Relaxed structures: Li2HgSiSe4

Films of Li2HgSiSe4 with (100) faces were cut to different thicknesses. Each has the bulk's composition, and bare surfaces. Indices refer to the conventional cell of the ordered crystal (I-42m). The in-plane lattice was held at the bulk's, and all atoms relaxed.

Li2HgSiSe4 (I-42m), relaxed in HSE06:
{"group": "I-42m", "cell": {"a": 5.756, "c": 11.586}, "sites": [["Hg", "2a", 0, 0, 0], ["Li", "4d", 0, 0.5, 0.25], ["Se", "8i", 0.2191, 0.2191, 0.6226], ["Si", "2b", 0, 0, 0.5]]}

The (100) surface of Li2HgSiSe4 (I-42m), 5.7 Å film, relaxed in HSE06:
16
Lattice="11.5866 0 0 0 5.7557 0 0 0 18.3814" pbc="T T F"
Se 10.366 1.475 6.357
Se 1.221 4.281 6.357
Si 0 2.878 7.489
Li 2.637 0.063 7.584
Li 8.95 5.692 7.584
Se 1.543 1.893 9.027
Se 10.043 3.863 9.027
Hg 5.793 2.878 9.082
Hg 0 0 9.299
Se 7.336 0.985 9.355
Se 4.25 4.77 9.355
Li 8.43 2.815 10.798
Li 3.157 2.941 10.798
Si 5.793 0 10.892
Se 4.572 1.403 12.024
Se 7.014 4.353 12.024

The (100) surface of Li2HgSiSe4 (I-42m), 5.7 Å film, relaxed in PBEsol:
16
Lattice="11.4948 0 0 0 5.7206 0 0 0 18.3814" pbc="T T F"
Se 10.333 1.398 6.341
Se 1.162 4.322 6.341
Si 0 2.86 7.479
Li 2.673 0.077 7.559
Li 8.822 5.643 7.559
Se 1.579 1.9 8.988
Se 9.916 3.821 8.988
Hg 0 0 9.092
Hg 5.747 2.86 9.29
Se 7.326 0.961 9.393
Se 4.169 4.76 9.393
Li 8.42 2.783 10.823
Li 3.075 2.938 10.823
Si 5.747 0 10.902
Se 4.585 1.462 12.04
Se 6.909 4.259 12.04

The (100) surface of Li2HgSiSe4 (I-42m), 5.7 Å film, relaxed in r2SCAN:
16
Lattice="11.5284 0 0 0 5.7714 0 0 0 18.3814" pbc="T T F"
Se 10.295 1.491 6.35
Se 1.234 4.28 6.35
Si 0 2.886 7.478
Li 2.642 0.079 7.561
Li 8.886 5.693 7.561
Se 1.546 1.898 9.022
Se 9.983 3.873 9.022
Hg 5.764 2.886 9.055
Hg 0 0 9.326
Se 7.31 0.988 9.359
Se 4.218 4.784 9.359
Li 8.407 2.807 10.82
Li 3.122 2.964 10.82
Si 5.764 0 10.904
Se 4.531 1.394 12.032
Se 6.998 4.377 12.032

The (100) surface of Li2HgSiSe4 (I-42m), 8.6 Å film, relaxed in HSE06:
24
Lattice="11.5866 0 0 0 5.7557 0 0 0 21.242" pbc="T T F"
Li 1.149 0.783 6.525
Se 10.255 1.689 6.458
Se 1.332 4.067 6.458
Li 10.437 4.973 6.525
Si 0 2.878 7.82
Hg 5.793 2.878 8.79
Se 1.461 1.535 8.983
Se 10.126 4.221 8.983
Se 7.333 1.034 9.242
Se 4.254 4.722 9.242
Hg 0 0 10.621
Si 5.793 0 10.621
Li 2.677 2.878 10.621
Li 8.909 2.878 10.621
Se 4.254 1.034 12
Se 7.333 4.722 12
Se 10.126 1.535 12.259
Se 1.461 4.221 12.259
Hg 5.793 2.878 12.452
Si 0 2.878 13.422
Li 10.437 0.783 14.717
Li 1.149 4.973 14.717
Se 1.332 1.689 14.784
Se 10.255 4.067 14.784

The (100) surface of Li2HgSiSe4 (I-42m), 8.6 Å film, relaxed in PBEsol:
24
Lattice="11.4948 0 0 0 5.7206 0 0 0 21.242" pbc="T T F"
Li 1.148 0.812 6.546
Se 10.136 1.682 6.532
Se 1.359 4.039 6.532
Li 10.347 4.908 6.546
Si 0 2.86 7.889
Hg 5.747 2.86 8.847
Se 1.483 1.501 9.014
Se 10.011 4.22 9.014
Se 7.313 1.02 9.229
Se 4.182 4.7 9.229
Hg 0 0 10.621
Si 5.747 0 10.621
Li 2.718 2.86 10.621
Li 8.776 2.86 10.621
Se 4.182 1.02 12.013
Se 7.313 4.7 12.013
Se 10.011 1.501 12.228
Se 1.483 4.22 12.228
Hg 5.747 2.86 12.395
Si 0 2.86 13.353
Li 10.347 0.812 14.696
Se 1.359 1.682 14.71
Se 10.136 4.039 14.71
Li 1.148 4.908 14.696

The (100) surface of Li2HgSiSe4 (I-42m), 8.6 Å film, relaxed in r2SCAN:
24
Lattice="11.5284 0 0 0 5.7714 0 0 0 21.242" pbc="T T F"
Li 1.167 0.795 6.513
Se 10.187 1.693 6.464
Se 1.342 4.078 6.464
Li 10.362 4.977 6.513
Si 0 2.886 7.816
Hg 5.764 2.886 8.81
Se 1.466 1.541 8.98
Se 10.062 4.23 8.98
Se 7.312 1.035 9.239
Se 4.216 4.737 9.239
Hg 0 0 10.621
Si 5.764 0 10.621
Li 2.68 2.886 10.621
Li 8.849 2.886 10.621
Se 4.216 1.035 12.003
Se 7.312 4.737 12.003
Se 10.062 1.541 12.262
Se 1.466 4.23 12.262
Hg 5.764 2.886 12.432
Si 0 2.886 13.426
Li 10.362 0.795 14.729
Li 1.167 4.977 14.729
Se 1.342 1.693 14.778
Se 10.187 4.078 14.778

The (100) surface of Li2HgSiSe4 (I-42m), 11.4 Å film, relaxed in HSE06:
32
Lattice="11.5866 0 0 0 5.7557 0 0 0 24.1026" pbc="T T F"
Se 10.283 1.662 6.421
Se 1.304 4.094 6.421
Li 1.176 0.798 6.496
Li 10.411 4.958 6.496
Si 0 2.878 7.769
Se 1.517 1.621 8.962
Hg 5.793 2.878 8.953
Se 10.069 4.135 8.962
Se 7.324 0.98 9.256
Se 4.263 4.776 9.256
Hg 0 0 10.317
Li 8.751 2.751 10.6
Li 2.836 3.004 10.6
Si 5.793 0 10.693
Se 4.443 1.385 11.873
Se 7.143 4.37 11.873
Se 10.236 1.492 12.23
Se 1.35 4.263 12.23
Si 0 2.878 13.409
Li 2.958 0.127 13.503
Li 8.629 5.629 13.503
Hg 5.793 2.878 13.786
Se 1.53 1.898 14.846
Se 10.056 3.858 14.846
Hg 0 0 15.149
Se 7.31 1.257 15.14
Se 4.276 4.499 15.14
Si 5.793 0 16.334
Li 6.969 2.08 17.607
Li 4.618 3.675 17.607
Se 4.489 1.216 17.681
Se 7.097 4.54 17.681

The (100) surface of Li2HgSiSe4 (I-42m), 11.4 Å film, relaxed in PBEsol:
32
Lattice="11.4948 0 0 0 5.7206 0 0 0 24.1026" pbc="T T F"
Se 10.161 1.657 6.537
Se 1.334 4.063 6.537
Li 1.172 0.823 6.566
Li 10.323 4.898 6.566
Si 0 2.86 7.881
Se 1.532 1.583 9.043
Hg 5.747 2.86 8.98
Se 9.963 4.138 9.043
Se 7.299 0.963 9.207
Se 4.195 4.758 9.207
Hg 0 0 10.413
Si 5.747 0 10.646
Li 8.671 2.684 10.604
Li 2.824 3.037 10.604
Se 4.389 1.387 11.83
Se 7.106 4.333 11.83
Se 10.136 1.473 12.273
Se 1.358 4.248 12.273
Li 2.923 0.176 13.498
Si 0 2.86 13.456
Li 8.571 5.544 13.498
Hg 5.747 2.86 13.689
Se 1.552 1.898 14.896
Se 9.943 3.823 14.896
Hg 0 0 15.123
Se 7.279 1.278 15.06
Se 4.216 4.443 15.06
Si 5.747 0 16.222
Li 6.919 2.037 17.536
Li 4.576 3.683 17.536
Se 4.414 1.203 17.565
Se 7.081 4.518 17.565

The (100) surface of Li2HgSiSe4 (I-42m), 11.4 Å film, relaxed in r2SCAN:
32
Lattice="11.5284 0 0 0 5.7714 0 0 0 24.1026" pbc="T T F"
Se 10.217 1.663 6.431
Se 1.311 4.108 6.431
Li 1.195 0.811 6.489
Li 10.333 4.961 6.489
Si 0 2.886 7.768
Hg 5.764 2.886 8.949
Se 1.527 1.634 8.964
Se 10.002 4.137 8.964
Se 7.301 0.98 9.242
Se 4.227 4.791 9.242
Hg 0 0 10.301
Li 8.701 2.746 10.609
Li 2.827 3.026 10.609
Si 5.764 0 10.681
Se 4.42 1.391 11.862
Se 7.108 4.38 11.862
Se 10.185 1.494 12.24
Se 1.344 4.277 12.24
Si 0 2.886 13.421
Li 2.937 0.14 13.493
Li 8.591 5.631 13.493
Hg 5.764 2.886 13.802
Se 1.537 1.905 14.861
Se 9.991 3.866 14.861
Se 7.291 1.251 15.138
Se 4.237 4.52 15.138
Hg 0 0 15.154
Si 5.764 0 16.334
Li 6.96 2.075 17.614
Li 4.569 3.696 17.614
Se 4.453 1.223 17.671
Se 7.075 4.549 17.671

The (100) surface of Li2HgSiSe4 (I-42m), 14.3 Å film, relaxed in HSE06:
40
Lattice="11.5866 0 0 0 5.7557 0 0 0 26.9633" pbc="T T F"
Se 10.263 1.68 6.435
Se 1.323 4.076 6.435
Li 1.162 0.788 6.501
Li 10.425 4.967 6.501
Si 0 2.878 7.787
Hg 5.793 2.878 8.895
Se 1.485 1.568 8.963
Se 10.102 4.188 8.963
Se 7.327 0.989 9.214
Se 4.26 4.767 9.214
Hg 0 0 10.477
Li 8.801 2.779 10.525
Li 2.785 2.976 10.525
Si 5.793 0 10.634
Se 4.382 1.322 11.835
Se 7.204 4.433 11.835
Se 10.19 1.599 12.215
Se 1.397 4.157 12.215
Li 2.843 0 13.482
Li 8.743 0 13.482
Si 0 2.878 13.482
Hg 5.793 2.878 13.482
Se 1.397 1.599 14.749
Se 10.19 4.157 14.749
Se 7.204 1.322 15.129
Se 4.382 4.433 15.129
Si 5.793 0 16.329
Li 2.785 2.779 16.439
Li 8.801 2.976 16.439
Hg 0 0 16.486
Se 4.26 0.989 17.749
Se 7.327 4.767 17.749
Se 10.102 1.568 18.001
Se 1.485 4.188 18.001
Hg 5.793 2.878 18.068
Si 0 2.878 19.176
Li 10.425 0.788 20.463
Se 1.323 1.68 20.529
Se 10.263 4.076 20.529
Li 1.162 4.967 20.463

The (100) surface of Li2HgSiSe4 (I-42m), 14.3 Å film, relaxed in PBEsol:
40
Lattice="11.4948 0 0 0 5.7206 0 0 0 26.9633" pbc="T T F"
Se 10.142 1.676 6.545
Se 1.353 4.044 6.545
Li 1.158 0.815 6.56
Li 10.337 4.905 6.56
Si 0 2.86 7.894
Se 1.5 1.525 9.032
Hg 5.747 2.86 8.956
Se 9.995 4.196 9.032
Se 7.302 0.969 9.195
Se 4.193 4.751 9.195
Li 8.703 2.736 10.528
Li 2.792 2.984 10.528
Hg 0 0 10.556
Si 5.747 0 10.625
Se 4.334 1.33 11.833
Se 7.16 4.39 11.833
Se 10.08 1.585 12.227
Se 1.415 4.135 12.227
Li 2.86 0 13.482
Li 8.635 0 13.482
Si 0 2.86 13.482
Hg 5.747 2.86 13.482
Se 1.415 1.585 14.736
Se 10.08 4.135 14.736
Se 7.16 1.33 15.131
Se 4.334 4.39 15.131
Si 5.747 0 16.338
Hg 0 0 16.408
Li 2.792 2.736 16.435
Li 8.703 2.984 16.435
Se 4.193 0.969 17.769
Se 7.302 4.751 17.769
Se 9.995 1.525 17.931
Se 1.5 4.196 17.931
Hg 5.747 2.86 18.007
Si 0 2.86 19.069
Li 10.337 0.815 20.403
Se 1.353 1.676 20.418
Se 10.142 4.044 20.418
Li 1.158 4.905 20.403

The (100) surface of Li2HgSiSe4 (I-42m), 14.3 Å film, relaxed in r2SCAN:
40
Lattice="11.5284 0 0 0 5.7714 0 0 0 26.9633" pbc="T T F"
Se 10.196 1.683 6.434
Se 1.332 4.088 6.434
Li 1.18 0.8 6.484
Li 10.349 4.971 6.484
Si 0 2.886 7.777
Hg 5.764 2.886 8.894
Se 1.491 1.576 8.954
Se 10.038 4.196 8.954
Se 7.305 0.99 9.198
Se 4.224 4.782 9.198
Hg 0 0 10.471
Li 8.751 2.78 10.521
Li 2.777 2.991 10.521
Si 5.764 0 10.621
Se 4.354 1.325 11.824
Se 7.175 4.446 11.824
Se 10.13 1.605 12.216
Se 1.398 4.166 12.216
Li 2.838 0 13.482
Li 8.691 0 13.482
Si 0 2.886 13.482
Hg 5.764 2.886 13.482
Se 1.398 1.605 14.747
Se 10.13 4.166 14.747
Se 7.175 1.325 15.139
Se 4.354 4.446 15.139
Si 5.764 0 16.342
Li 2.777 2.78 16.442
Li 8.751 2.991 16.442
Hg 0 0 16.492
Se 4.224 0.99 17.765
Se 7.305 4.782 17.765
Se 10.038 1.576 18.009
Se 1.491 4.196 18.009
Hg 5.764 2.886 18.069
Si 0 2.886 19.186
Li 10.349 0.8 20.479
Se 1.332 1.683 20.529
Se 10.196 4.088 20.529
Li 1.18 4.971 20.479
